Relaxed structures from a DFT study of MoF6 adsorbed on hydroxylated rutile SnO2(110), with 4.7 terminal OH and 4.7 bridging OH per nm²

They can include metastable forms and reference structures, such as a clean host or a free molecule. Learned potentials proposed many of the starting structures, and made any amorphous part.

A slab (F6H24MoO108Sn48), relaxed in r2SCAN+rVV10 with the first 90 atoms held:
187
Lattice="11.7086 0 0 4.0184 10.9974 0 0 0 36" pbc="T T F"
H 0.828 0.143 5.003
H 3.453 1.976 5.006
H 6.062 3.806 5
H 8.692 5.643 5.003
H 11.317 7.475 5.007
H 13.927 9.304 5.001
O 2.922 1.295 5.444
O 5.537 3.125 5.444
O 8.164 4.962 5.444
O 10.786 6.794 5.445
O 13.402 8.622 5.445
O 4.319 10.459 5.444
H 6.565 1.755 5.693
H 9.187 3.588 5.692
H 11.807 5.422 5.694
H 2.718 7.256 5.695
H 5.341 9.089 5.694
H 7.963 10.921 5.693
O 7.095 1.01 6.107
O 9.716 2.843 6.107
O 12.337 4.676 6.109
O 3.249 6.51 6.108
O 5.871 8.343 6.108
O 8.492 10.176 6.108
O 9.669 0.12 7.24
O 12.29 1.953 7.241
O 3.202 3.786 7.242
O 5.824 5.619 7.24
O 8.445 7.452 7.241
O 11.066 9.284 7.242
Sn 2.659 1.777 7.392
Sn 5.279 3.61 7.392
Sn 7.901 5.443 7.391
Sn 10.522 7.275 7.392
Sn 13.143 9.109 7.392
Sn 4.056 10.942 7.392
Sn 8.5 1.793 7.465
Sn 11.122 3.626 7.466
Sn 2.034 5.459 7.466
Sn 4.655 7.292 7.465
Sn 7.277 9.125 7.465
Sn 9.898 10.958 7.466
O 4.719 1.633 7.638
O 7.339 3.466 7.635
O 9.961 5.299 7.638
O 12.582 7.132 7.638
O 3.494 8.965 7.635
O 6.116 10.798 7.637
O 7.262 0.776 8.745
O 9.883 2.609 8.745
O 12.504 4.442 8.746
O 3.417 6.274 8.745
O 6.038 8.107 8.745
O 8.659 9.94 8.746
O 11.658 0.071 9.449
O 2.571 1.904 9.449
O 5.192 3.738 9.449
O 7.813 5.571 9.449
O 10.434 7.403 9.45
O 13.056 9.236 9.45
Sn 1.314 0.911 10.747
O 5.114 1.058 10.712
Sn 3.936 2.744 10.747
O 7.735 2.891 10.712
Sn 6.556 4.577 10.747
O 10.356 4.724 10.713
Sn 9.178 6.41 10.747
O 12.977 6.557 10.713
Sn 11.799 8.243 10.747
O 3.89 8.39 10.713
Sn 14.42 10.076 10.748
O 6.511 10.223 10.714
Sn 7.173 0.904 10.802
Sn 9.794 2.737 10.802
Sn 12.415 4.57 10.802
Sn 3.328 6.403 10.802
Sn 5.949 8.236 10.802
Sn 8.57 10.069 10.803
O 9.226 0.759 10.857
O 11.847 2.592 10.857
O 2.76 4.425 10.857
O 5.381 6.258 10.858
O 8.002 8.091 10.858
O 10.623 9.924 10.857
O 2.657 1.782 12.054
O 5.278 3.615 12.054
O 7.899 5.448 12.054
O 10.52 7.28 12.055
O 13.141 9.114 12.055
O 4.054 10.947 12.054
O 7.127 0.973 12.848
O 12.367 4.633 12.846
O 3.283 6.47 12.846
O 5.9 8.301 12.845
O 8.526 10.137 12.846
O 9.749 2.803 12.852
O 9.643 0.162 14.044
O 11.042 9.331 14.049
Sn 11.695 0.015 14.102
Sn 2.61 1.848 14.097
O 12.262 1.994 14.059
Sn 5.236 3.681 14.108
O 3.184 3.825 14.06
Sn 7.851 5.512 14.105
Sn 13.711 5.508 14.148
O 5.8 5.659 14.051
Sn 10.473 7.348 14.096
O 8.416 7.492 14.056
Sn 7.241 9.174 14.144
Sn 13.097 9.18 14.101
Sn 5.853 0.014 14.153
O 4.672 1.695 14.189
Sn 8.469 1.841 14.153
O 7.292 3.525 14.189
Sn 11.084 3.675 14.164
O 9.908 5.361 14.178
O 12.533 7.196 14.183
Sn 4.624 7.341 14.157
O 3.446 9.026 14.181
O 6.063 10.86 14.181
O 12.456 4.515 15.437
O 3.373 6.342 15.444
O 8.597 10.034 15.438
O 7.206 0.875 15.466
O 9.804 2.684 15.469
O 5.988 8.191 15.45
O 10.386 7.471 16.142
O 11.607 0.13 16.16
O 2.55 1.936 16.153
O 5.186 3.776 16.176
O 7.77 5.595 16.169
O 13.014 9.319 16.154
O 10.31 4.784 17.199
O 12.939 6.618 17.234
O 5.094 1.124 17.341
O 3.84 8.441 17.257
O 6.475 10.281 17.286
Sn 1.285 0.948 17.435
Sn 3.897 2.79 17.428
Sn 9.157 6.448 17.424
Sn 11.779 8.274 17.419
Sn 7.14 0.937 17.532
Sn 9.768 2.808 17.53
O 7.672 2.911 17.469
Sn 6.53 4.62 17.485
Sn 12.363 4.644 17.492
Sn 3.286 6.46 17.503
Sn 5.899 8.302 17.514
Sn 8.524 10.118 17.476
Sn 14.394 10.111 17.45
O 11.846 2.624 17.598
O 2.717 4.459 17.604
O 5.367 6.302 17.635
O 7.981 8.12 17.639
O 10.6 9.94 17.574
O 9.2 0.796 17.704
O 2.675 1.762 18.795
O 5.168 3.719 18.773
O 7.943 5.431 18.806
O 10.561 7.234 18.776
O 13.168 9.062 18.791
O 4.094 10.9 18.795
H 11.101 6.485 19.187
H 13.693 8.319 19.212
H 4.623 10.153 19.216
H 3.191 1.069 19.274
H 8.463 4.72 19.268
O 9.765 3.419 19.438
O 12.09 5.131 19.428
O 3.026 6.941 19.446
O 8.385 10.599 19.434
O 5.625 8.778 19.454
H 5.857 0.311 19.644
O 6.74 0.789 19.61
H 5.372 3.291 19.631
H 11.48 4.476 19.81
H 2.519 6.258 19.907
H 5.09 8.1 19.892
H 8.081 9.888 20.012
H 9.45 2.74 20.05
F 7.277 3.196 20.528
F 8.696 1.351 20.914
F 5.15 2.159 20.946
Mo 6.928 1.6 21.498
F 5.921 0.084 21.803
F 6.508 2.843 22.781
F 7.779 0.895 22.979

A slab (F6H24MoO108Sn48), relaxed in r2SCAN+rVV10 with the first 90 atoms held:
187
Lattice="11.7086 0 0 4.0184 10.9974 0 0 0 36" pbc="T T F"
H 0.828 0.143 5.003
H 3.453 1.976 5.006
H 6.062 3.806 5
H 8.692 5.643 5.003
H 11.317 7.475 5.007
H 13.927 9.304 5.001
O 2.922 1.295 5.444
O 5.537 3.125 5.444
O 8.164 4.962 5.444
O 10.786 6.794 5.445
O 13.402 8.622 5.445
O 4.319 10.459 5.444
H 6.565 1.755 5.693
H 9.187 3.588 5.692
H 11.807 5.422 5.694
H 2.718 7.256 5.695
H 5.341 9.089 5.694
H 7.963 10.921 5.693
O 7.095 1.01 6.107
O 9.716 2.843 6.107
O 12.337 4.676 6.109
O 3.249 6.51 6.108
O 5.871 8.343 6.108
O 8.492 10.176 6.108
O 9.669 0.12 7.24
O 12.29 1.953 7.241
O 3.202 3.786 7.242
O 5.824 5.619 7.24
O 8.445 7.452 7.241
O 11.066 9.284 7.242
Sn 2.659 1.777 7.392
Sn 5.279 3.61 7.392
Sn 7.901 5.443 7.391
Sn 10.522 7.275 7.392
Sn 13.143 9.109 7.392
Sn 4.056 10.942 7.392
Sn 8.5 1.793 7.465
Sn 11.122 3.626 7.466
Sn 2.034 5.459 7.466
Sn 4.655 7.292 7.465
Sn 7.277 9.125 7.465
Sn 9.898 10.958 7.466
O 4.719 1.633 7.638
O 7.339 3.466 7.635
O 9.961 5.299 7.638
O 12.582 7.132 7.638
O 3.494 8.965 7.635
O 6.116 10.798 7.637
O 7.262 0.776 8.745
O 9.883 2.609 8.745
O 12.504 4.442 8.746
O 3.417 6.274 8.745
O 6.038 8.107 8.745
O 8.659 9.94 8.746
O 11.658 0.071 9.449
O 2.571 1.904 9.449
O 5.192 3.738 9.449
O 7.813 5.571 9.449
O 10.434 7.403 9.45
O 13.056 9.236 9.45
Sn 1.314 0.911 10.747
O 5.114 1.058 10.712
Sn 3.936 2.744 10.747
O 7.735 2.891 10.712
Sn 6.556 4.577 10.747
O 10.356 4.724 10.713
Sn 9.178 6.41 10.747
O 12.977 6.557 10.713
Sn 11.799 8.243 10.747
O 3.89 8.39 10.713
Sn 14.42 10.076 10.748
O 6.511 10.223 10.714
Sn 7.173 0.904 10.802
Sn 9.794 2.737 10.802
Sn 12.415 4.57 10.802
Sn 3.328 6.403 10.802
Sn 5.949 8.236 10.802
Sn 8.57 10.069 10.803
O 9.226 0.759 10.857
O 11.847 2.592 10.857
O 2.76 4.425 10.857
O 5.381 6.258 10.858
O 8.002 8.091 10.858
O 10.623 9.924 10.857
O 2.657 1.782 12.054
O 5.278 3.615 12.054
O 7.899 5.448 12.054
O 10.52 7.28 12.055
O 13.141 9.114 12.055
O 4.054 10.947 12.054
O 7.126 0.975 12.847
O 12.366 4.634 12.847
O 3.282 6.471 12.846
O 5.899 8.301 12.845
O 8.524 10.139 12.845
O 9.748 2.805 12.851
O 9.643 0.163 14.044
O 11.041 9.331 14.047
Sn 11.695 0.015 14.101
Sn 2.608 1.85 14.098
O 12.261 1.995 14.057
Sn 5.233 3.682 14.105
O 3.182 3.826 14.055
Sn 7.851 5.513 14.102
Sn 13.71 5.509 14.15
O 5.799 5.659 14.052
Sn 10.472 7.349 14.097
O 8.416 7.493 14.051
Sn 7.24 9.175 14.144
Sn 13.095 9.181 14.101
Sn 5.851 0.015 14.151
O 4.67 1.696 14.187
Sn 8.469 1.842 14.152
O 7.29 3.527 14.193
Sn 11.084 3.677 14.165
O 9.908 5.362 14.179
O 12.532 7.197 14.185
Sn 4.623 7.342 14.158
O 3.445 9.027 14.183
O 6.063 10.861 14.183
O 12.459 4.513 15.442
O 3.37 6.342 15.447
O 8.6 10.026 15.437
O 7.206 0.872 15.46
O 9.807 2.688 15.467
O 5.988 8.19 15.451
O 10.385 7.472 16.145
O 11.607 0.133 16.158
O 2.542 1.95 16.154
O 5.173 3.784 16.173
O 7.772 5.61 16.164
O 13.011 9.317 16.155
O 10.31 4.786 17.206
O 12.938 6.616 17.241
O 5.083 1.12 17.301
O 3.839 8.446 17.257
O 6.473 10.283 17.28
Sn 1.284 0.952 17.432
Sn 3.901 2.787 17.434
O 7.671 2.921 17.441
Sn 9.157 6.45 17.431
Sn 11.776 8.277 17.424
Sn 14.391 10.117 17.449
Sn 7.136 0.943 17.521
Sn 9.761 2.812 17.532
Sn 6.529 4.629 17.462
Sn 12.366 4.642 17.499
Sn 3.284 6.466 17.506
Sn 5.897 8.306 17.513
Sn 8.523 10.121 17.478
O 11.84 2.626 17.612
O 2.729 4.459 17.628
O 5.363 6.304 17.636
O 7.979 8.123 17.647
O 10.597 9.944 17.59
O 9.197 0.801 17.68
O 2.682 1.751 18.795
O 5.21 3.697 18.792
O 7.937 5.425 18.802
O 10.561 7.235 18.781
O 13.166 9.068 18.789
O 4.091 10.906 18.793
H 3.198 1.03 19.243
H 11.1 6.487 19.193
H 13.691 8.329 19.218
H 4.619 10.161 19.215
H 8.457 4.71 19.264
O 9.719 3.426 19.444
O 12.087 5.129 19.434
O 3.03 6.952 19.449
O 8.35 10.62 19.437
O 6.64 0.991 19.543
H 5.643 3.209 19.517
O 5.626 8.782 19.455
H 5.822 0.434 19.639
H 11.47 4.48 19.815
H 2.529 6.269 19.915
H 5.084 8.107 19.889
H 8.003 9.912 19.995
H 9.508 2.716 20.068
F 8.839 1.089 20.633
F 7.104 3.135 20.67
Mo 7.224 1.442 21.539
F 5.373 1.677 21.492
F 11.166 10.596 21.523
F 8.446 2.463 22.481
F 6.777 1.112 23.296

A slab (F6H24MoO108Sn48), relaxed in r2SCAN+rVV10 with the first 90 atoms held:
187
Lattice="11.7086 0 0 4.0184 10.9974 0 0 0 36" pbc="T T F"
H 0.828 0.143 5.003
H 3.453 1.976 5.006
H 6.062 3.806 5
H 8.692 5.643 5.003
H 11.317 7.475 5.007
H 13.927 9.304 5.001
O 2.922 1.295 5.444
O 5.537 3.125 5.444
O 8.164 4.962 5.444
O 10.786 6.794 5.445
O 13.402 8.622 5.445
O 4.319 10.459 5.444
H 6.565 1.755 5.693
H 9.187 3.588 5.692
H 11.807 5.422 5.694
H 2.718 7.256 5.695
H 5.341 9.089 5.694
H 7.963 10.921 5.693
O 7.095 1.01 6.107
O 9.716 2.843 6.107
O 12.337 4.676 6.109
O 3.249 6.51 6.108
O 5.871 8.343 6.108
O 8.492 10.176 6.108
O 9.669 0.12 7.24
O 12.29 1.953 7.241
O 3.202 3.786 7.242
O 5.824 5.619 7.24
O 8.445 7.452 7.241
O 11.066 9.284 7.242
Sn 2.659 1.777 7.392
Sn 5.279 3.61 7.392
Sn 7.901 5.443 7.391
Sn 10.522 7.275 7.392
Sn 13.143 9.109 7.392
Sn 4.056 10.942 7.392
Sn 8.5 1.793 7.465
Sn 11.122 3.626 7.466
Sn 2.034 5.459 7.466
Sn 4.655 7.292 7.465
Sn 7.277 9.125 7.465
Sn 9.898 10.958 7.466
O 4.719 1.633 7.638
O 7.339 3.466 7.635
O 9.961 5.299 7.638
O 12.582 7.132 7.638
O 3.494 8.965 7.635
O 6.116 10.798 7.637
O 7.262 0.776 8.745
O 9.883 2.609 8.745
O 12.504 4.442 8.746
O 3.417 6.274 8.745
O 6.038 8.107 8.745
O 8.659 9.94 8.746
O 11.658 0.071 9.449
O 2.571 1.904 9.449
O 5.192 3.738 9.449
O 7.813 5.571 9.449
O 10.434 7.403 9.45
O 13.056 9.236 9.45
Sn 1.314 0.911 10.747
O 5.114 1.058 10.712
Sn 3.936 2.744 10.747
O 7.735 2.891 10.712
Sn 6.556 4.577 10.747
O 10.356 4.724 10.713
Sn 9.178 6.41 10.747
O 12.977 6.557 10.713
Sn 11.799 8.243 10.747
O 3.89 8.39 10.713
Sn 14.42 10.076 10.748
O 6.511 10.223 10.714
Sn 7.173 0.904 10.802
Sn 9.794 2.737 10.802
Sn 12.415 4.57 10.802
Sn 3.328 6.403 10.802
Sn 5.949 8.236 10.802
Sn 8.57 10.069 10.803
O 9.226 0.759 10.857
O 11.847 2.592 10.857
O 2.76 4.425 10.857
O 5.381 6.258 10.858
O 8.002 8.091 10.858
O 10.623 9.924 10.857
O 2.657 1.782 12.054
O 5.278 3.615 12.054
O 7.899 5.448 12.054
O 10.52 7.28 12.055
O 13.141 9.114 12.055
O 4.054 10.947 12.054
O 7.124 0.977 12.846
O 9.747 2.807 12.85
O 12.367 4.636 12.848
O 3.281 6.472 12.848
O 5.898 8.303 12.848
O 8.521 10.139 12.846
O 9.642 0.164 14.043
O 5.798 5.661 14.049
O 8.416 7.494 14.05
O 11.04 9.331 14.044
Sn 5.848 0.014 14.149
Sn 11.695 0.017 14.101
Sn 2.607 1.851 14.098
O 12.261 1.996 14.052
Sn 5.232 3.684 14.104
O 3.181 3.828 14.053
Sn 7.851 5.515 14.102
Sn 10.472 7.351 14.099
Sn 7.239 9.175 14.148
Sn 13.094 9.182 14.102
O 4.668 1.698 14.189
Sn 8.469 1.843 14.15
O 7.289 3.529 14.195
Sn 11.085 3.679 14.162
O 9.909 5.364 14.182
Sn 13.71 5.51 14.152
O 12.531 7.196 14.186
Sn 4.622 7.343 14.16
O 3.444 9.028 14.185
O 6.063 10.862 14.185
O 12.46 4.512 15.447
O 8.601 10.025 15.44
O 7.204 0.867 15.452
O 9.81 2.691 15.46
O 3.37 6.342 15.45
O 5.99 8.185 15.456
O 10.383 7.477 16.15
O 11.609 0.137 16.155
O 2.533 1.959 16.154
O 5.163 3.797 16.172
O 7.767 5.619 16.163
O 13.008 9.312 16.155
O 10.309 4.787 17.214
O 12.934 6.615 17.248
O 3.84 8.446 17.249
O 5.083 1.126 17.289
O 6.471 10.284 17.278
Sn 1.281 0.954 17.435
Sn 3.9 2.792 17.43
O 7.669 2.924 17.403
Sn 9.153 6.454 17.433
Sn 11.774 8.28 17.433
Sn 14.392 10.117 17.443
Sn 7.137 0.943 17.511
Sn 9.755 2.813 17.521
Sn 6.529 4.628 17.46
Sn 12.364 4.642 17.504
Sn 3.279 6.472 17.51
Sn 5.897 8.306 17.52
Sn 8.521 10.127 17.483
O 9.197 0.802 17.638
O 11.83 2.628 17.63
O 2.734 4.463 17.646
O 10.596 9.949 17.606
O 5.359 6.296 17.656
O 7.979 8.13 17.66
O 2.677 1.758 18.791
O 5.262 3.622 18.816
O 7.938 5.417 18.799
O 10.556 7.236 18.784
O 13.169 9.076 18.785
O 4.087 10.906 18.789
H 3.192 1.028 19.233
H 8.485 4.689 19.227
H 11.091 6.491 19.203
H 13.692 8.341 19.224
H 4.613 10.159 19.214
H 5.733 2.946 19.347
O 9.629 3.428 19.436
O 12.088 5.126 19.441
O 8.343 10.691 19.423
O 6.635 1.131 19.543
O 3.027 6.965 19.451
O 5.607 8.784 19.456
H 5.798 0.598 19.613
H 11.496 4.471 19.844
H 2.529 6.283 19.923
H 5.061 8.11 19.887
H 9.295 2.75 20.039
H 8.104 9.993 20.044
F 8.984 0.828 20.389
F 10.988 10.047 20.869
F 7.632 2.564 21.317
Mo 7.5 0.703 21.528
F 5.661 0.86 21.77
F 12.726 10.582 22.367
F 7.427 1.252 23.284

A slab (F6H24MoO108Sn48), relaxed in r2SCAN+rVV10 with the first 90 atoms held:
187
Lattice="11.7086 0 0 4.0184 10.9974 0 0 0 36" pbc="T T F"
H 0.828 0.143 5.003
H 3.453 1.976 5.006
H 6.062 3.806 5
H 8.692 5.643 5.003
H 11.317 7.475 5.007
H 13.927 9.304 5.001
O 2.922 1.295 5.444
O 5.537 3.125 5.444
O 8.164 4.962 5.444
O 10.786 6.794 5.445
O 13.402 8.622 5.445
O 4.319 10.459 5.444
H 6.565 1.755 5.693
H 9.187 3.588 5.692
H 11.807 5.422 5.694
H 2.718 7.256 5.695
H 5.341 9.089 5.694
H 7.963 10.921 5.693
O 7.095 1.01 6.107
O 9.716 2.843 6.107
O 12.337 4.676 6.109
O 3.249 6.51 6.108
O 5.871 8.343 6.108
O 8.492 10.176 6.108
O 9.669 0.12 7.24
O 12.29 1.953 7.241
O 3.202 3.786 7.242
O 5.824 5.619 7.24
O 8.445 7.452 7.241
O 11.066 9.284 7.242
Sn 2.659 1.777 7.392
Sn 5.279 3.61 7.392
Sn 7.901 5.443 7.391
Sn 10.522 7.275 7.392
Sn 13.143 9.109 7.392
Sn 4.056 10.942 7.392
Sn 8.5 1.793 7.465
Sn 11.122 3.626 7.466
Sn 2.034 5.459 7.466
Sn 4.655 7.292 7.465
Sn 7.277 9.125 7.465
Sn 9.898 10.958 7.466
O 4.719 1.633 7.638
O 7.339 3.466 7.635
O 9.961 5.299 7.638
O 12.582 7.132 7.638
O 3.494 8.965 7.635
O 6.116 10.798 7.637
O 7.262 0.776 8.745
O 9.883 2.609 8.745
O 12.504 4.442 8.746
O 3.417 6.274 8.745
O 6.038 8.107 8.745
O 8.659 9.94 8.746
O 11.658 0.071 9.449
O 2.571 1.904 9.449
O 5.192 3.738 9.449
O 7.813 5.571 9.449
O 10.434 7.403 9.45
O 13.056 9.236 9.45
Sn 1.314 0.911 10.747
O 5.114 1.058 10.712
Sn 3.936 2.744 10.747
O 7.735 2.891 10.712
Sn 6.556 4.577 10.747
O 10.356 4.724 10.713
Sn 9.178 6.41 10.747
O 12.977 6.557 10.713
Sn 11.799 8.243 10.747
O 3.89 8.39 10.713
Sn 14.42 10.076 10.748
O 6.511 10.223 10.714
Sn 7.173 0.904 10.802
Sn 9.794 2.737 10.802
Sn 12.415 4.57 10.802
Sn 3.328 6.403 10.802
Sn 5.949 8.236 10.802
Sn 8.57 10.069 10.803
O 9.226 0.759 10.857
O 11.847 2.592 10.857
O 2.76 4.425 10.857
O 5.381 6.258 10.858
O 8.002 8.091 10.858
O 10.623 9.924 10.857
O 2.657 1.782 12.054
O 5.278 3.615 12.054
O 7.899 5.448 12.054
O 10.52 7.28 12.055
O 13.141 9.114 12.055
O 4.054 10.947 12.054
O 7.123 0.977 12.848
O 9.743 2.809 12.848
O 12.365 4.642 12.847
O 3.278 6.475 12.848
O 5.899 8.308 12.848
O 8.52 10.141 12.848
O 9.642 0.166 14.044
O 12.263 1.997 14.044
O 3.175 3.831 14.044
O 5.797 5.664 14.044
O 8.417 7.497 14.044
O 11.039 9.33 14.045
Sn 11.695 0.02 14.101
Sn 2.607 1.853 14.1
Sn 5.228 3.686 14.1
Sn 7.85 5.519 14.1
Sn 10.47 7.351 14.1
Sn 13.092 9.185 14.1
Sn 5.845 0.013 14.153
O 4.666 1.699 14.19
Sn 8.466 1.847 14.155
O 7.288 3.532 14.19
Sn 11.087 3.679 14.153
O 9.909 5.365 14.191
Sn 13.708 5.513 14.155
O 12.53 7.198 14.189
Sn 4.621 7.345 14.154
O 3.443 9.031 14.191
Sn 7.242 9.178 14.156
O 6.063 10.863 14.19
O 12.453 4.514 15.45
O 7.211 0.85 15.451
O 9.833 2.685 15.454
O 3.365 6.352 15.452
O 5.985 8.182 15.454
O 8.608 10.016 15.452
O 11.607 0.146 16.159
O 2.519 1.978 16.156
O 5.141 3.813 16.155
O 7.762 5.646 16.156
O 10.381 7.478 16.156
O 13.007 9.312 16.156
O 5.064 1.121 17.264
O 7.685 2.953 17.259
O 10.308 4.787 17.272
O 12.922 6.618 17.251
O 3.841 8.452 17.278
O 6.46 10.285 17.263
Sn 1.282 0.96 17.438
Sn 3.903 2.793 17.434
Sn 6.525 4.628 17.434
Sn 9.146 6.459 17.437
Sn 11.766 8.293 17.433
Sn 14.387 10.125 17.439
Sn 7.124 0.976 17.506
Sn 9.744 2.81 17.512
Sn 12.367 4.641 17.506
Sn 3.275 6.476 17.509
Sn 5.901 8.307 17.512
Sn 8.52 10.142 17.509
O 9.2 0.801 17.661
O 11.822 2.635 17.667
O 2.735 4.466 17.651
O 5.352 6.3 17.666
O 7.978 8.132 17.659
O 10.598 9.967 17.66
O 2.689 1.743 18.794
O 5.317 3.568 18.79
O 7.932 5.406 18.793
O 10.55 7.245 18.794
O 13.169 9.074 18.793
O 4.084 10.909 18.797
H 3.221 0.997 19.206
H 5.852 2.818 19.198
H 8.463 4.657 19.204
H 11.081 6.503 19.21
H 13.697 8.323 19.204
H 4.612 10.165 19.214
O 6.867 1.469 19.453
O 9.472 3.289 19.459
O 12.133 5.144 19.455
O 2.959 6.929 19.457
O 5.665 8.806 19.46
O 8.257 10.624 19.457
H 2.348 6.271 19.827
H 6.346 0.792 19.908
H 8.93 2.612 19.891
H 11.643 4.456 19.927
H 5.211 8.1 19.939
H 7.716 9.947 19.889
F 5.527 5.93 20.738
F 3.434 4.349 20.898
F 5.777 3.526 21.661
Mo 4.709 4.961 22.058
F 3.651 6.401 22.448
F 5.958 5.56 23.255
F 3.922 4.005 23.406
